Relaxed structures: Fm-3m Ag(111) on Fm-3m Rb2S(111)

13 cells of Ag(111) on 4 of Rb2S(111), with [4-1-3] along [10-1]; the film is strained by +4.9% and +4.9% in the plane and −3.7% along its normal. The learned potential PET-MAD placed the film on the substrate, for up to three pairs of terminations. DFT then relaxed up to 6 Å on each side of the interface, with the rest of the substrate held and the rest of the film rigid, and the same atoms of each slab alone.

The interface (Ag65Rb40S20), relaxed in r2SCAN+rVV10:
125
Lattice="10.9133 0 0 -5.4566 9.4512 0 0 0 46.08" pbc="T T F"
Rb 2.728 1.582 6.881
Rb 8.185 1.582 6.881
Rb 0 6.307 6.881
Rb 5.457 6.307 6.881
S 0.002 3.163 8.046
S 5.458 3.163 8.046
S -2.727 7.889 8.046
S 2.73 7.889 8.046
Rb 0.002 0.004 9.204
Rb 5.458 0.004 9.204
Rb -2.727 4.73 9.204
Rb 2.73 4.73 9.204
Rb 0 3.15 11.427
Rb 5.457 3.15 11.427
Rb -2.728 7.876 11.427
Rb 2.728 7.876 11.427
S 0 0 12.541
S 5.457 0 12.541
S -2.728 4.726 12.541
S 2.728 4.726 12.541
Rb 2.728 1.575 13.655
Rb 8.185 1.575 13.655
Rb 0 6.301 13.655
Rb 5.457 6.301 13.655
Rb 0 0 15.882
Rb 5.457 0 15.882
Rb -2.728 4.726 15.882
Rb 2.728 4.726 15.882
S 2.728 1.575 16.996
S 8.185 1.575 16.996
S 0 6.301 16.996
S 5.457 6.301 16.996
Rb 0 3.15 18.11
Rb 5.457 3.15 18.11
Rb -2.728 7.876 18.11
Rb 2.728 7.876 18.11
Rb 2.728 1.575 20.338
Rb 8.185 1.575 20.338
Rb 0 6.301 20.338
Rb 5.457 6.301 20.338
S 0 3.15 21.452
S 5.457 3.15 21.452
S -2.728 7.876 21.452
S 2.728 7.876 21.452
Rb 5.458 0.001 22.595
Rb -2.729 4.725 22.577
Rb 2.729 4.726 22.572
Rb -5.454 9.446 22.575
Rb 0.006 3.136 24.823
Rb 5.457 3.147 24.847
Rb -2.714 7.873 24.846
Rb 2.728 7.872 24.845
S -2.72 4.721 25.924
S 2.722 4.719 25.917
S 5.464 9.435 25.921
S 5.466 0.007 25.978
Rb 2.715 1.57 27.023
Rb 8.205 1.583 27.007
Rb 0.01 6.285 27.008
Rb 5.461 6.287 27.003
Ag 5.77 0.284 30.004
Ag 0.722 1.752 30.113
Ag 6.614 3.216 30.103
Ag -1.357 3.927 30.084
Ag 1.598 4.636 30.065
Ag -3.426 6.1 30.095
Ag 2.432 7.559 30.1
Ag 5.364 8.316 30.076
Ag -2.62 8.995 30.12
Ag 8.727 1.001 30.196
Ag 3.71 2.486 30.161
Ag 4.502 5.364 30.151
Ag -0.524 6.854 30.197
Ag 1.161 0.05 32.338
Ag 4.119 0.747 32.33
Ag 7.005 1.493 32.327
Ag 2.003 2.952 32.339
Ag 7.89 4.401 32.336
Ag -0.081 5.112 32.335
Ag 2.818 5.854 32.341
Ag 5.79 6.596 32.324
Ag 0.765 8.077 32.337
Ag -0.932 2.242 32.354
Ag 4.96 3.686 32.363
Ag -2.213 7.309 32.362
Ag 3.702 8.737 32.351
Ag 10.424 0.545 34.581
Ag 2.449 1.272 34.581
Ag 5.387 1.999 34.581
Ag 8.326 2.726 34.581
Ag 0.35 3.453 34.581
Ag 3.289 4.18 34.581
Ag 6.227 4.907 34.581
Ag -1.748 5.634 34.581
Ag 1.19 6.361 34.581
Ag 4.128 7.088 34.581
Ag -3.847 7.816 34.581
Ag -0.909 8.543 34.581
Ag 2.029 9.27 34.581
Ag 5.81 0.302 36.843
Ag 8.748 1.029 36.843
Ag 0.773 1.756 36.843
Ag 3.711 2.483 36.843
Ag 6.65 3.21 36.843
Ag -1.325 3.937 36.843
Ag 1.613 4.664 36.843
Ag 4.551 5.391 36.843
Ag -3.424 6.118 36.843
Ag -0.486 6.845 36.843
Ag 2.452 7.572 36.843
Ag 5.391 8.299 36.843
Ag -2.585 9.026 36.843
Ag 1.191 0.06 39.1
Ag 4.13 0.787 39.1
Ag 7.068 1.514 39.1
Ag -0.907 2.241 39.1
Ag 2.031 2.969 39.1
Ag 4.969 3.696 39.1
Ag 7.907 4.423 39.1
Ag -0.068 5.149 39.1
Ag 2.87 5.877 39.1
Ag 5.809 6.604 39.1
Ag -2.167 7.33 39.1
Ag 0.772 8.058 39.1
Ag 3.71 8.785 39.1

The strained slab of Fm-3m Ag(111) alone (Ag65), relaxed in r2SCAN+rVV10:
65
Lattice="10.9133 0 0 -5.4566 9.4512 0 0 0 22.4" pbc="T T F"
Ag 5.773 0.286 6.73
Ag 8.712 1.013 6.73
Ag 0.737 1.74 6.73
Ag 3.675 2.467 6.73
Ag 6.613 3.195 6.73
Ag -1.362 3.921 6.73
Ag 1.576 4.648 6.73
Ag 4.513 5.375 6.73
Ag -3.461 6.102 6.73
Ag -0.523 6.83 6.73
Ag 2.416 7.556 6.73
Ag 5.354 8.284 6.73
Ag -2.622 9.01 6.73
Ag 1.155 0.039 8.955
Ag 4.093 0.765 8.955
Ag 7.032 1.493 8.955
Ag -0.944 2.22 8.955
Ag 1.995 2.946 8.955
Ag 4.933 3.674 8.955
Ag 7.871 4.401 8.955
Ag -0.104 5.128 8.955
Ag 2.834 5.855 8.955
Ag 5.772 6.582 8.954
Ag -2.203 7.309 8.955
Ag 0.735 8.035 8.955
Ag 3.673 8.763 8.955
Ag 10.401 0.532 11.197
Ag 2.426 1.259 11.197
Ag 5.364 1.986 11.197
Ag 8.303 2.713 11.197
Ag 0.328 3.44 11.197
Ag 3.266 4.167 11.197
Ag 6.204 4.894 11.197
Ag -1.771 5.621 11.197
Ag 1.167 6.348 11.197
Ag 4.105 7.075 11.197
Ag -3.87 7.802 11.197
Ag -0.932 8.529 11.197
Ag 2.007 9.256 11.197
Ag 5.787 0.289 13.458
Ag 8.726 1.016 13.458
Ag 0.75 1.743 13.458
Ag 3.689 2.47 13.458
Ag 6.627 3.197 13.458
Ag -1.348 3.924 13.458
Ag 1.59 4.651 13.458
Ag 4.528 5.378 13.458
Ag -3.447 6.105 13.458
Ag -0.509 6.832 13.458
Ag 2.429 7.559 13.458
Ag 5.368 8.286 13.458
Ag -2.607 9.013 13.458
Ag 1.169 0.047 15.715
Ag 4.107 0.774 15.715
Ag 7.045 1.501 15.715
Ag -0.93 2.228 15.715
Ag 2.008 2.955 15.715
Ag 4.946 3.682 15.715
Ag 7.884 4.409 15.715
Ag -0.091 5.136 15.715
Ag 2.848 5.863 15.715
Ag 5.786 6.59 15.715
Ag -2.189 7.317 15.715
Ag 0.749 8.044 15.715
Ag 3.687 8.771 15.715
